Relaxed point defects in BaLu2Se4 (Pnma)

Each is one defect in a periodic cell, named by the atoms that it adds and removes. Nearby atoms may have rearranged, and its site needn't be the most stable one. Unless it was free, the lattice is the bulk crystal's, which may come from another functional.

One Se vacancy (Ba12Lu24Se47, charge +2), loosely relaxed in r2SCAN+rVV10:
83
Lattice="0 -12.2977 0 -12.6144 0 0 0 0 -14.8576" pbc="T T T"
Se -4.737 -11.274 -14.513
Se -4.727 -7.168 -14.515
Se -4.726 -3.082 -14.514
Se -1.074 -11.272 -13.738
Se -1.064 -7.181 -13.662
Se -1.064 -3.066 -13.662
Lu -7.296 -11.27 -13.409
Lu -7.283 -7.159 -13.398
Lu -7.282 -3.087 -13.398
Lu -11.812 -9.236 -13.271
Lu -11.813 -1.007 -13.272
Lu -11.808 -5.12 -13.223
Se -10.003 -11.273 -12.535
Se -10.004 -7.177 -12.537
Se -10.003 -3.069 -12.538
Ba -3.294 -9.215 -12.432
Ba -3.282 -5.127 -12.378
Ba -3.293 -1.037 -12.431
Se -6.619 -9.216 -11.654
Se -6.619 -1.027 -11.654
Se -6.599 -5.122 -11.633
Se -0.236 -9.296 -10.596
Se -0.284 -5.123 -10.615
Se -0.236 -0.948 -10.596
Ba -9.536 -9.18 -9.999
Ba -9.535 -1.07 -9.997
Ba -9.577 -5.124 -9.908
Se -3.836 -11.273 -9.839
Se -3.698 -7.208 -9.737
Se -3.697 -3.041 -9.737
Lu -1.302 -11.271 -9.02
Lu -5.587 -9.189 -9.047
Lu -5.497 -5.124 -9.043
Lu -5.587 -1.059 -9.049
Lu -0.98 -7.189 -8.905
Lu -0.979 -3.055 -8.906
Se -7.399 -7.155 -8.566
Se -7.399 -3.093 -8.566
Se -7.518 -11.273 -8.541
Se -11.025 -7.232 -7.775
Se -11.025 -3.018 -7.773
Se -1.429 -9.317 -7.063
Se -1.541 -5.123 -7.082
Se -1.428 -0.931 -7.062
Se -5.227 -9.231 -6.327
Se -5.229 -5.125 -6.304
Se -5.227 -1.019 -6.327
Lu -11.581 -5.126 -6.013
Lu -7.081 -11.273 -5.815
Lu -7.1 -7.162 -5.822
Lu -7.1 -3.086 -5.822
Lu -11.637 -9.028 -5.739
Lu -11.636 -1.222 -5.738
Se -8.935 -9.242 -5.136
Se -8.906 -5.124 -5.089
Se -8.934 -1.007 -5.136
Ba -3.042 -7.177 -4.976
Ba -3.045 -3.072 -4.977
Ba -3.043 -11.274 -4.946
Se -12.244 -11.273 -4.273
Se -12.336 -7.058 -4.151
Se -12.339 -3.193 -4.153
Se -6.005 -11.276 -3.233
Se -6.007 -7.183 -3.242
Se -6.008 -3.07 -3.242
Ba -9.324 -11.272 -2.449
Se -2.587 -9.227 -2.36
Ba -9.331 -7.159 -2.435
Se -2.615 -5.126 -2.352
Ba -9.329 -3.086 -2.434
Se -2.587 -1.026 -2.361
Lu -0.786 -11.278 -1.621
Lu -5.305 -9.223 -1.492
Lu -0.845 -7.167 -1.539
Lu -5.313 -5.126 -1.498
Lu -0.845 -3.089 -1.539
Lu -5.304 -1.03 -1.491
Se -11.556 -9.212 -1.153
Se -11.555 -1.041 -1.154
Se -11.565 -5.126 -1.096
Se -7.862 -9.216 -0.371
Se -7.868 -5.123 -0.37
Se -7.862 -1.03 -0.369

One Ba vacancy (Ba11Lu24Se48, charge -2), relaxed in r2SCAN+rVV10:
83
Lattice="0 -12.2977 0 -12.6144 0 0 0 0 -14.8576" pbc="T T T"
Se -4.762 -11.274 -14.47
Se -4.758 -7.17 -14.482
Se -4.759 -3.082 -14.484
Se -1.08 -11.274 -13.782
Se -1.073 -7.161 -13.717
Se -1.074 -3.086 -13.717
Lu -7.316 -11.272 -13.385
Lu -7.313 -7.171 -13.39
Lu -7.314 -3.078 -13.388
Lu -11.842 -9.233 -13.262
Lu -11.842 -1.011 -13.261
Lu -11.825 -5.12 -13.234
Se -10.025 -11.272 -12.517
Se -10.023 -7.179 -12.519
Se -10.022 -3.068 -12.517
Ba -3.271 -9.229 -12.413
Ba -3.281 -5.127 -12.389
Ba -3.271 -1.026 -12.411
Se -6.627 -9.218 -11.637
Se -6.623 -5.124 -11.635
Se -6.627 -1.027 -11.638
Se -0.313 -9.23 -10.665
Se -0.312 -1.02 -10.664
Se -0.312 -5.124 -10.638
Ba -9.589 -9.224 -9.891
Ba -9.59 -5.125 -9.898
Ba -9.588 -1.026 -9.892
Se -3.724 -11.273 -9.815
Se -3.715 -7.179 -9.786
Se -3.714 -3.075 -9.786
Lu -5.517 -9.235 -9.015
Lu -5.504 -5.126 -9.02
Lu -5.514 -1.018 -9.017
Lu -1.034 -11.274 -8.867
Lu -1.004 -7.198 -8.874
Lu -1.003 -3.052 -8.873
Se -7.391 -11.275 -8.551
Se -7.384 -7.162 -8.58
Se -7.382 -3.087 -8.578
Se -11.049 -11.273 -7.821
Se -11.038 -7.168 -7.801
Se -11.038 -3.082 -7.802
Se -1.557 -9.238 -7.082
Se -1.558 -1.012 -7.081
Se -1.573 -5.125 -7.038
Se -5.212 -9.233 -6.313
Se -5.196 -5.125 -6.283
Se -5.213 -1.018 -6.315
Lu -11.633 -9.244 -5.963
Lu -11.613 -5.126 -5.959
Lu -11.633 -1.006 -5.965
Lu -6.994 -11.273 -5.787
Lu -7.057 -7.201 -5.838
Lu -7.058 -3.048 -5.836
Se -8.893 -9.222 -5.127
Se -8.887 -5.125 -5.107
Se -8.893 -1.026 -5.128
Ba -3.014 -7.345 -4.939
Ba -3.015 -2.905 -4.939
Se -12.233 -11.275 -4.216
Se -12.292 -7.18 -4.208
Se -12.293 -3.071 -4.209
Se -6.055 -11.275 -3.177
Se -6 -7.182 -3.213
Se -6 -3.074 -3.209
Ba -9.341 -11.272 -2.498
Ba -9.338 -7.185 -2.494
Ba -9.338 -3.06 -2.495
Se -2.591 -5.127 -2.361
Se -2.602 -9.192 -2.231
Se -2.6 -1.064 -2.23
Lu -0.847 -11.278 -1.732
Lu -0.792 -7.187 -1.605
Lu -0.792 -3.072 -1.605
Lu -5.302 -9.247 -1.49
Lu -5.294 -5.129 -1.481
Lu -5.301 -1.004 -1.49
Se -11.537 -9.23 -1.138
Se -11.524 -5.127 -1.119
Se -11.538 -1.024 -1.137
Se -7.878 -9.217 -0.36
Se -7.875 -5.124 -0.382
Se -7.876 -1.033 -0.359

One Lu vacancy (Ba12Lu23Se48, charge -3), relaxed in r2SCAN+rVV10:
83
Lattice="0 -12.2977 0 -12.6144 0 0 0 0 -14.8576" pbc="T T T"
Se -4.731 -7.181 -14.474
Se -4.733 -3.069 -14.476
Se -4.731 -11.274 -14.429
Se -1.079 -11.272 -13.747
Se -1.075 -7.178 -13.729
Se -1.076 -3.067 -13.727
Lu -7.308 -11.27 -13.38
Lu -7.295 -7.19 -13.396
Lu -7.295 -3.06 -13.394
Lu -11.823 -9.228 -13.262
Lu -11.822 -1.011 -13.261
Lu -11.829 -5.118 -13.239
Se -10.023 -11.271 -12.511
Se -10.023 -7.178 -12.523
Se -10.022 -3.067 -12.52
Ba -3.286 -9.226 -12.358
Ba -3.287 -5.127 -12.382
Ba -3.288 -1.027 -12.357
Se -6.604 -9.204 -11.653
Se -6.606 -1.04 -11.656
Se -6.624 -5.125 -11.644
Se -0.299 -9.231 -10.658
Se -0.321 -5.123 -10.655
Se -0.3 -1.018 -10.659
Ba -9.537 -9.252 -9.858
Ba -9.58 -5.124 -9.897
Ba -9.537 -0.998 -9.858
Se -3.694 -11.273 -9.755
Se -3.719 -7.18 -9.788
Se -3.719 -3.074 -9.788
Lu -5.511 -5.128 -9.013
Lu -5.563 -0.965 -8.953
Lu -0.986 -11.274 -8.875
Lu -5.565 -9.288 -8.948
Lu -1.019 -7.192 -8.901
Lu -1.019 -3.057 -8.9
Se -7.385 -11.274 -8.571
Se -7.396 -7.159 -8.574
Se -7.393 -3.091 -8.571
Se -11.046 -11.273 -7.782
Se -11.066 -7.165 -7.821
Se -11.066 -3.084 -7.822
Se -1.538 -9.222 -7.06
Se -1.561 -5.124 -7.08
Se -1.538 -1.027 -7.058
Se -5.185 -9.126 -6.302
Se -5.268 -5.124 -6.283
Se -5.187 -1.125 -6.305
Lu -11.586 -5.125 -5.962
Lu -11.558 -9.207 -5.923
Lu -11.557 -1.043 -5.923
Lu -7.097 -7.261 -5.813
Lu -7.1 -2.987 -5.809
Se -8.977 -9.105 -5.06
Se -8.899 -5.127 -5.1
Se -8.978 -1.14 -5.058
Ba -3.213 -11.274 -5.028
Ba -3.059 -7.165 -4.981
Ba -3.059 -3.083 -4.981
Se -12.34 -11.274 -4.234
Se -12.357 -7.141 -4.214
Se -12.36 -3.107 -4.215
Se -5.941 -11.273 -3.181
Se -5.995 -7.168 -3.187
Se -5.993 -3.085 -3.185
Ba -9.198 -11.271 -2.717
Ba -9.346 -7.168 -2.498
Ba -9.345 -3.077 -2.5
Se -2.587 -9.231 -2.338
Se -2.593 -5.127 -2.296
Se -2.587 -1.02 -2.338
Lu -0.762 -11.277 -1.652
Lu -0.785 -7.2 -1.625
Lu -0.788 -3.056 -1.623
Lu -5.307 -9.272 -1.487
Lu -5.304 -5.126 -1.46
Lu -5.308 -0.977 -1.489
Se -11.509 -9.239 -1.146
Se -11.55 -5.125 -1.121
Se -11.511 -1.014 -1.145
Se -7.879 -9.234 -0.378
Se -7.872 -5.124 -0.36
Se -7.876 -1.015 -0.374

One Lu vacancy (Ba12Lu23Se48, charge -2, atomic moments summing to 0.6 μB), relaxed in r2SCAN+rVV10:
83
Lattice="0 -12.2977 0 -12.6144 0 0 0 0 -14.8576" pbc="T T T"
Se -4.743 -7.191 -14.468
Se -4.743 -3.062 -14.471
Se -4.732 -11.274 -14.434
Se -1.077 -11.273 -13.748
Se -1.073 -7.18 -13.726
Se -1.074 -3.065 -13.723
Lu -7.315 -11.274 -13.401
Lu -7.305 -7.192 -13.389
Lu -7.305 -3.056 -13.388
Lu -11.822 -9.231 -13.265
Lu -11.822 -1.011 -13.264
Lu -11.83 -5.12 -13.244
Se -10.019 -11.271 -12.501
Se -10.024 -7.177 -12.519
Se -10.022 -3.068 -12.518
Ba -3.28 -9.227 -12.366
Ba -3.283 -5.127 -12.396
Ba -3.28 -1.025 -12.366
Se -6.617 -9.239 -11.629
Se -6.624 -5.124 -11.648
Se -6.616 -1.011 -11.629
Se -0.306 -9.229 -10.658
Se -0.319 -5.124 -10.656
Se -0.307 -1.018 -10.657
Ba -9.577 -9.224 -9.867
Ba -9.583 -5.123 -9.896
Ba -9.574 -1.021 -9.867
Se -3.69 -11.274 -9.754
Se -3.704 -7.158 -9.794
Se -3.706 -3.086 -9.79
Lu -5.496 -9.228 -8.959
Lu -5.515 -5.126 -9.022
Lu -5.5 -1.018 -8.958
Lu -0.984 -11.27 -8.88
Lu -1.008 -7.186 -8.896
Lu -1.009 -3.065 -8.9
Se -7.328 -11.266 -8.629
Se -7.388 -7.166 -8.576
Se -7.388 -3.079 -8.573
Se -11.033 -11.276 -7.783
Se -11.061 -7.16 -7.814
Se -11.065 -3.086 -7.813
Se -1.546 -9.223 -7.06
Se -1.572 -5.124 -7.077
Se -1.554 -1.025 -7.06
Se -5.222 -9.151 -6.305
Se -5.268 -5.128 -6.29
Se -5.211 -1.094 -6.301
Lu -11.603 -5.126 -5.958
Lu -11.56 -9.202 -5.921
Lu -11.564 -1.045 -5.921
Lu -7.122 -7.243 -5.809
Lu -7.119 -3.007 -5.808
Se -8.977 -9.113 -5.067
Se -8.912 -5.124 -5.103
Se -8.976 -1.14 -5.068
Ba -3.183 -11.267 -5.007
Ba -3.057 -7.168 -4.969
Ba -3.057 -3.082 -4.97
Se -12.336 -11.274 -4.236
Se -12.358 -7.145 -4.212
Se -12.36 -3.104 -4.212
Se -5.942 -11.278 -3.194
Se -5.994 -7.17 -3.19
Se -5.995 -3.088 -3.188
Ba -9.204 -11.272 -2.714
Ba -9.345 -7.17 -2.498
Ba -9.344 -3.081 -2.495
Se -2.589 -9.229 -2.332
Se -2.597 -5.126 -2.29
Se -2.59 -1.023 -2.333
Lu -0.76 -11.278 -1.651
Lu -0.783 -7.198 -1.619
Lu -0.786 -3.058 -1.614
Lu -5.307 -9.272 -1.49
Lu -5.305 -5.129 -1.458
Lu -5.307 -0.98 -1.487
Se -11.509 -9.239 -1.146
Se -11.546 -5.126 -1.124
Se -11.509 -1.014 -1.146
Se -7.878 -9.234 -0.373
Se -7.879 -1.018 -0.375
Se -7.87 -5.126 -0.346

One interstitial Se atom (Ba12Lu24Se49, charge -2), relaxed in r2SCAN+rVV10:
85
Lattice="0 -12.2977 0 -12.6144 0 0 0 0 -14.8576" pbc="T T T"
Se -4.772 -11.244 -14.553
Se -4.772 -7.208 -14.554
Se -4.683 -3.077 -14.638
Se -1.065 -11.258 -13.776
Se -1.067 -7.186 -13.775
Se -1.075 -3.075 -13.759
Lu -7.375 -11.23 -13.489
Lu -7.373 -7.215 -13.491
Lu -11.842 -9.219 -13.29
Lu -11.814 -5.1 -13.257
Lu -11.814 -1.045 -13.256
Lu -7.045 -3.074 -13.114
Se -10.075 -11.252 -12.577
Se -10.075 -7.19 -12.579
Ba -3.263 -0.942 -12.553
Ba -3.264 -5.211 -12.545
Se -9.978 -3.075 -12.54
Ba -3.297 -9.225 -12.411
Se -6.618 -9.224 -11.713
Se -6.885 -5.431 -11.616
Se -6.888 -0.719 -11.616
Se -4.894 -3.072 -11.117
Se -0.308 -9.224 -10.68
Se -0.366 -5.081 -10.662
Se -0.364 -1.07 -10.662
Ba -9.543 -9.223 -9.947
Ba -9.627 -5.143 -9.905
Ba -9.628 -1.006 -9.904
Se -3.703 -11.301 -9.813
Se -3.704 -7.15 -9.811
Lu -5.532 -9.225 -9.092
Lu -5.487 -4.983 -9.143
Lu -5.485 -1.166 -9.144
Lu -1.001 -11.274 -8.933
Lu -1.002 -7.175 -8.93
Lu -0.992 -3.075 -8.796
Se -7.37 -11.274 -8.587
Se -7.37 -7.174 -8.588
Se -7.496 -3.074 -8.538
Se -3.611 -3.076 -8.355
Se -11.026 -11.247 -7.821
Se -11.026 -7.2 -7.822
Se -11.033 -3.076 -7.756
Se -1.562 -9.226 -7.084
Se -1.444 -5.248 -6.991
Se -1.444 -0.903 -6.992
Se -5.236 -9.225 -6.342
Se -5.303 -5.199 -6.299
Se -5.304 -0.953 -6.301
Lu -11.608 -9.224 -5.98
Lu -7.126 -11.253 -5.87
Lu -7.126 -7.194 -5.87
Lu -11.554 -5.148 -5.935
Lu -11.554 -1.003 -5.935
Lu -7.074 -3.076 -5.839
Se -8.929 -9.224 -5.066
Se -8.882 -5.123 -5.071
Ba -3.051 -3.076 -5.109
Se -8.882 -1.027 -5.07
Ba -3.059 -11.272 -4.992
Ba -3.058 -7.178 -4.993
Se -12.281 -11.254 -4.211
Se -12.28 -7.196 -4.211
Se -12.287 -3.076 -4.219
Se -6.014 -11.266 -3.255
Se -6.016 -7.189 -3.253
Se -6.002 -3.077 -3.257
Ba -9.334 -11.305 -2.484
Ba -9.335 -7.14 -2.483
Se -2.592 -9.226 -2.372
Se -2.601 -5.134 -2.382
Ba -9.309 -3.073 -2.438
Se -2.601 -1.02 -2.379
Lu -0.784 -11.284 -1.65
Lu -0.785 -7.174 -1.65
Lu -0.806 -3.08 -1.654
Lu -5.312 -9.227 -1.54
Lu -5.346 -5.131 -1.519
Lu -5.347 -1.025 -1.519
Se -11.535 -9.225 -1.169
Se -11.542 -5.121 -1.148
Se -11.542 -1.033 -1.146
Se -7.908 -9.224 -0.484
Se -7.853 -5.072 -0.348
Se -7.851 -1.078 -0.347

One interstitial Se atom (Ba12Lu24Se49, charge -1, atomic moments summing to 0.6 μB), relaxed in r2SCAN+rVV10:
85
Lattice="0 -12.2977 0 -12.6144 0 0 0 0 -14.8576" pbc="T T T"
Se -4.791 -11.239 -14.556
Se -4.79 -7.212 -14.556
Se -4.76 -3.076 -14.577
Se -1.064 -11.246 -13.773
Se -1.065 -7.199 -13.773
Se -1.088 -3.075 -13.77
Lu -7.367 -11.244 -13.454
Lu -7.366 -7.203 -13.455
Lu -11.823 -9.219 -13.277
Lu -11.84 -5.115 -13.26
Lu -7.268 -3.074 -13.344
Lu -11.84 -1.029 -13.259
Se -10.059 -11.266 -12.553
Se -10.059 -7.178 -12.552
Ba -3.273 -5.228 -12.584
Se -10.031 -3.075 -12.553
Ba -3.273 -0.926 -12.591
Ba -3.293 -9.225 -12.417
Se -6.624 -9.223 -11.694
Se -6.797 -5.257 -11.679
Se -6.798 -0.891 -11.678
Se -4.555 -3.075 -10.849
Se -0.31 -9.224 -10.678
Se -0.364 -5.088 -10.664
Se -0.361 -1.062 -10.663
Ba -9.56 -9.223 -9.926
Ba -9.604 -5.133 -9.919
Ba -9.603 -1.016 -9.918
Se -3.703 -11.302 -9.818
Se -3.704 -7.148 -9.817
Lu -5.515 -9.225 -9.082
Lu -5.488 -5.036 -9.09
Lu -5.487 -1.113 -9.091
Lu -0.998 -11.275 -8.928
Lu -0.998 -7.173 -8.927
Lu -0.929 -3.074 -8.823
Se -7.369 -11.28 -8.607
Se -7.368 -7.167 -8.608
Se -7.453 -3.075 -8.546
Se -3.603 -3.076 -8.355
Se -11.027 -11.26 -7.824
Se -11.028 -7.188 -7.824
Se -11.012 -3.075 -7.761
Se -1.57 -9.225 -7.09
Se -1.451 -5.218 -6.996
Se -1.451 -0.933 -6.997
Se -5.231 -9.225 -6.339
Se -5.29 -5.189 -6.274
Se -5.291 -0.963 -6.275
Lu -11.615 -9.225 -5.99
Lu -7.123 -11.251 -5.876
Lu -7.123 -7.197 -5.878
Lu -11.555 -5.15 -5.935
Lu -11.555 -1 -5.935
Lu -7.082 -3.076 -5.834
Se -8.93 -9.224 -5.094
Se -8.88 -5.13 -5.08
Se -8.88 -1.02 -5.079
Ba -3.049 -11.269 -4.988
Ba -3.048 -7.182 -4.988
Ba -3.037 -3.076 -5.029
Se -12.291 -11.251 -4.217
Se -12.29 -7.199 -4.218
Se -12.29 -3.075 -4.225
Se -6.026 -11.269 -3.261
Se -6.027 -7.185 -3.26
Se -6.006 -3.078 -3.247
Ba -9.353 -11.283 -2.498
Ba -9.353 -7.162 -2.497
Ba -9.341 -3.074 -2.475
Se -2.613 -9.226 -2.362
Se -2.612 -5.137 -2.36
Se -2.613 -1.018 -2.358
Lu -0.793 -11.273 -1.652
Lu -0.793 -7.185 -1.651
Lu -0.806 -3.08 -1.655
Lu -5.345 -9.226 -1.542
Lu -5.347 -5.136 -1.522
Lu -5.347 -1.019 -1.523
Se -11.542 -9.226 -1.159
Se -11.556 -5.125 -1.145
Se -11.556 -1.03 -1.144
Se -7.921 -9.224 -0.445
Se -7.89 -5.111 -0.397
Se -7.889 -1.04 -0.397

One interstitial Ba atom (Ba13Lu24Se48, charge +2), loosely relaxed in r2SCAN+rVV10:
85
Lattice="0 -12.2977 0 -12.6144 0 0 0 0 -14.8576" pbc="T T T"
Se -4.853 -11.169 -14.468
Se -4.837 -7.145 -14.47
Se -4.714 -3.007 -14.47
Se -0.966 -11.344 -13.686
Se -0.989 -6.981 -13.695
Se -1.069 -3.008 -13.707
Lu -7.368 -11.208 -13.307
Lu -7.365 -7.091 -13.316
Lu -7.266 -3.002 -13.349
Lu -11.747 -9.151 -13.201
Lu -11.771 -4.984 -13.2
Lu -11.762 -1.042 -13.187
Se -10.03 -11.213 -12.466
Se -10.029 -7.094 -12.468
Se -9.954 -3.013 -12.461
Ba -3.278 -5.048 -12.347
Ba -3.277 -0.951 -12.348
Ba -3.367 -9.145 -11.77
Se -6.64 -9.146 -11.566
Se -6.596 -5.066 -11.615
Se -6.596 -0.937 -11.611
Se -0.302 -9.149 -10.632
Se -0.3 -5.062 -10.642
Se -0.297 -0.941 -10.639
Ba -9.579 -5.05 -9.864
Ba -9.576 -0.952 -9.863
Ba -9.584 -9.151 -9.848
Se -3.713 -2.999 -9.754
Se -3.727 -11.237 -9.547
Se -3.723 -7.061 -9.53
Lu -5.546 -5.007 -9.006
Lu -5.544 -0.992 -9.002
Lu -0.954 -11.217 -8.86
Lu -5.607 -9.148 -8.889
Lu -0.945 -7.082 -8.857
Lu -0.995 -2.997 -8.925
Se -7.403 -11.218 -8.535
Se -7.405 -7.079 -8.538
Se -7.418 -2.999 -8.538
Se -11.023 -11.208 -7.777
Se -11.019 -7.087 -7.774
Se -11.04 -2.998 -7.812
Se -1.526 -9.151 -7.056
Se -1.537 -5.009 -7.076
Se -1.544 -0.983 -7.073
Se -5.286 -5.018 -6.277
Se -5.275 -0.975 -6.274
Se -5.296 -9.152 -6.203
Lu -11.58 -9.148 -5.973
Lu -11.601 -4.998 -5.964
Lu -11.604 -0.994 -5.965
Lu -7.156 -11.226 -5.807
Lu -7.16 -7.077 -5.81
Lu -7.134 -2.993 -5.802
Ba -3.059 -11.262 -5.105
Ba -3.071 -7.027 -5.139
Se -8.928 -5.035 -5.067
Se -8.932 -0.963 -5.061
Se -8.914 -9.152 -5.043
Ba -3.039 -2.996 -4.97
Se -12.27 -11.219 -4.258
Se -12.269 -7.076 -4.267
Se -12.316 -2.996 -4.184
Se -6.058 -11.274 -3.218
Se -6.073 -7.028 -3.223
Se -5.995 -3.005 -3.199
Se -2.627 -9.119 -2.87
Ba -9.353 -11.218 -2.461
Ba -9.364 -7.084 -2.464
Ba -9.289 -3.01 -2.461
Se -2.618 -5.056 -2.337
Se -2.612 -0.943 -2.315
Lu -0.623 -11.429 -1.766
Lu -0.664 -6.922 -1.791
Lu -5.627 -9.143 -1.617
Lu -0.817 -3.018 -1.598
Lu -5.336 -5.031 -1.452
Lu -5.339 -0.984 -1.447
Se -11.698 -9.16 -1.123
Se -11.496 -5.002 -1.107
Se -11.474 -1.035 -1.097
Se -8.013 -9.15 -0.321
Se -7.877 -5.052 -0.319
Se -7.878 -0.954 -0.315
Ba -2.591 -9.184 -0.021

One interstitial Lu atom (Ba12Lu25Se48, charge +3), loosely relaxed in r2SCAN+rVV10:
85
Lattice="0 -12.2977 0 -12.6144 0 0 0 0 -14.8576" pbc="T T T"
Lu -2.705 -1.02 -14.826
Se -4.706 -11.434 -14.498
Se -4.689 -7.174 -14.471
Se -4.704 -2.911 -14.496
Se -1.135 -11.343 -13.799
Se -1.138 -3 -13.799
Se -1.092 -7.171 -13.729
Lu -7.259 -7.171 -13.38
Lu -7.333 -11.288 -13.34
Lu -7.332 -3.057 -13.339
Lu -11.749 -1.021 -13.254
Lu -11.812 -9.166 -13.214
Lu -11.814 -5.169 -13.214
Se -10 -7.168 -12.552
Se -10.032 -11.255 -12.534
Se -10.031 -3.086 -12.533
Ba -3.292 -9.246 -12.343
Ba -3.292 -5.108 -12.343
Ba -3.34 -1.035 -11.756
Se -6.589 -9.245 -11.646
Se -6.588 -5.097 -11.644
Se -6.626 -1.023 -11.58
Se -0.331 -9.253 -10.686
Se -0.332 -5.09 -10.686
Se -0.283 -1.024 -10.653
Ba -9.58 -9.218 -9.903
Ba -9.578 -5.128 -9.903
Ba -9.582 -1.023 -9.881
Se -3.721 -7.174 -9.776
Se -3.721 -11.242 -9.545
Se -3.72 -3.107 -9.535
Lu -5.544 -9.193 -9.01
Lu -5.545 -5.154 -9.01
Lu -0.947 -11.258 -8.867
Lu -1.007 -7.172 -8.938
Lu -0.945 -3.084 -8.864
Lu -5.606 -1.023 -8.886
Se -7.411 -7.173 -8.556
Se -7.408 -11.252 -8.547
Se -7.407 -3.091 -8.548
Se -11.01 -11.255 -7.802
Se -11.05 -7.173 -7.838
Se -11.007 -3.091 -7.802
Se -1.536 -9.194 -7.082
Se -1.536 -5.152 -7.082
Se -1.521 -1.022 -7.06
Se -5.256 -9.204 -6.284
Se -5.255 -5.144 -6.285
Se -5.275 -1.024 -6.202
Lu -11.592 -9.185 -5.977
Lu -11.591 -5.161 -5.977
Lu -11.555 -1.025 -6.005
Lu -7.143 -11.244 -5.823
Lu -7.113 -7.173 -5.817
Lu -7.142 -3.103 -5.824
Ba -3.042 -11.225 -5.087
Se -8.914 -9.205 -5.065
Se -8.914 -5.14 -5.066
Ba -3.042 -3.119 -5.088
Se -8.894 -1.024 -5.05
Ba -3.017 -7.174 -4.99
Se -12.287 -11.275 -4.278
Se -12.288 -3.071 -4.276
Se -12.281 -7.173 -4.193
Se -6.007 -11.198 -3.232
Se -5.962 -7.174 -3.2
Se -6.004 -3.152 -3.233
Ba -9.331 -11.246 -2.482
Ba -9.333 -3.096 -2.482
Se -2.594 -1.025 -2.526
Se -2.576 -9.241 -2.352
Ba -9.27 -7.173 -2.447
Se -2.574 -5.109 -2.353
Lu -0.62 -11.117 -1.777
Lu -0.622 -3.234 -1.774
Lu -0.797 -7.177 -1.626
Lu -5.617 -1.026 -1.637
Lu -5.268 -9.192 -1.475
Lu -5.266 -5.155 -1.474
Se -11.59 -1.024 -1.164
Se -11.484 -9.183 -1.089
Se -11.485 -5.167 -1.09
Se -7.802 -9.254 -0.339
Se -7.801 -5.09 -0.341
Se -7.98 -1.023 -0.338

One interstitial Lu atom (Ba12Lu25Se48, charge +2, atomic moments summing to 0.5 μB), loosely relaxed in r2SCAN+rVV10:
85
Lattice="0 -12.2977 0 -12.6144 0 0 0 0 -14.8576" pbc="T T T"
Lu -2.704 -1.021 -14.818
Se -4.705 -11.416 -14.497
Se -4.693 -7.174 -14.469
Se -4.703 -2.929 -14.499
Se -1.144 -11.317 -13.802
Se -1.147 -3.026 -13.802
Se -1.095 -7.173 -13.721
Lu -7.265 -7.17 -13.383
Lu -7.332 -11.288 -13.343
Lu -7.331 -3.059 -13.345
Lu -11.797 -1.021 -13.261
Lu -11.823 -9.183 -13.228
Lu -11.825 -5.155 -13.225
Se -10.01 -7.169 -12.558
Se -10.036 -11.269 -12.535
Se -10.034 -3.076 -12.537
Ba -3.289 -9.247 -12.344
Ba -3.29 -5.107 -12.345
Ba -3.321 -1.032 -11.771
Se -6.592 -9.242 -11.645
Se -6.59 -5.099 -11.641
Se -6.617 -1.024 -11.587
Se -0.328 -9.251 -10.683
Se -0.33 -5.093 -10.681
Se -0.287 -1.025 -10.643
Ba -9.581 -9.22 -9.917
Ba -9.578 -5.126 -9.916
Ba -9.577 -1.024 -9.894
Se -3.721 -7.173 -9.771
Se -3.722 -11.24 -9.547
Se -3.722 -3.107 -9.538
Lu -5.545 -9.192 -9.013
Lu -5.545 -5.154 -9.011
Lu -0.951 -11.256 -8.865
Lu -1.006 -7.173 -8.938
Lu -0.95 -3.087 -8.861
Lu -5.604 -1.023 -8.9
Se -7.414 -7.173 -8.553
Se -7.408 -11.252 -8.546
Se -7.408 -3.092 -8.547
Se -11.013 -11.256 -7.804
Se -11.051 -7.174 -7.837
Se -11.01 -3.089 -7.803
Se -1.537 -9.192 -7.079
Se -1.537 -5.155 -7.076
Se -1.521 -1.021 -7.056
Se -5.254 -9.204 -6.287
Se -5.252 -5.143 -6.285
Se -5.271 -1.024 -6.212
Lu -11.591 -9.186 -5.976
Lu -11.59 -5.159 -5.977
Lu -11.558 -1.024 -6.001
Lu -7.14 -11.245 -5.82
Lu -7.11 -7.173 -5.813
Lu -7.139 -3.101 -5.822
Ba -3.043 -11.226 -5.073
Se -8.912 -9.206 -5.069
Se -8.912 -5.14 -5.068
Ba -3.042 -3.115 -5.077
Se -8.895 -1.024 -5.059
Ba -3.02 -7.174 -4.98
Se -12.284 -11.272 -4.274
Se -12.284 -3.075 -4.273
Se -12.283 -7.172 -4.194
Se -6.005 -11.203 -3.231
Se -5.964 -7.174 -3.199
Se -6.008 -3.148 -3.233
Ba -9.326 -11.252 -2.477
Ba -9.328 -3.091 -2.478
Se -2.574 -1.025 -2.525
Se -2.573 -9.235 -2.355
Ba -9.271 -7.172 -2.446
Se -2.57 -5.114 -2.355
Lu -0.626 -11.118 -1.763
Lu -0.628 -3.228 -1.763
Lu -0.792 -7.177 -1.611
Lu -5.595 -1.027 -1.615
Lu -5.265 -9.195 -1.468
Lu -5.262 -5.152 -1.467
Se -11.581 -1.022 -1.165
Se -11.474 -9.184 -1.102
Se -11.477 -5.164 -1.101
Se -7.804 -9.252 -0.341
Se -7.803 -5.093 -0.346
Se -7.973 -1.024 -0.333
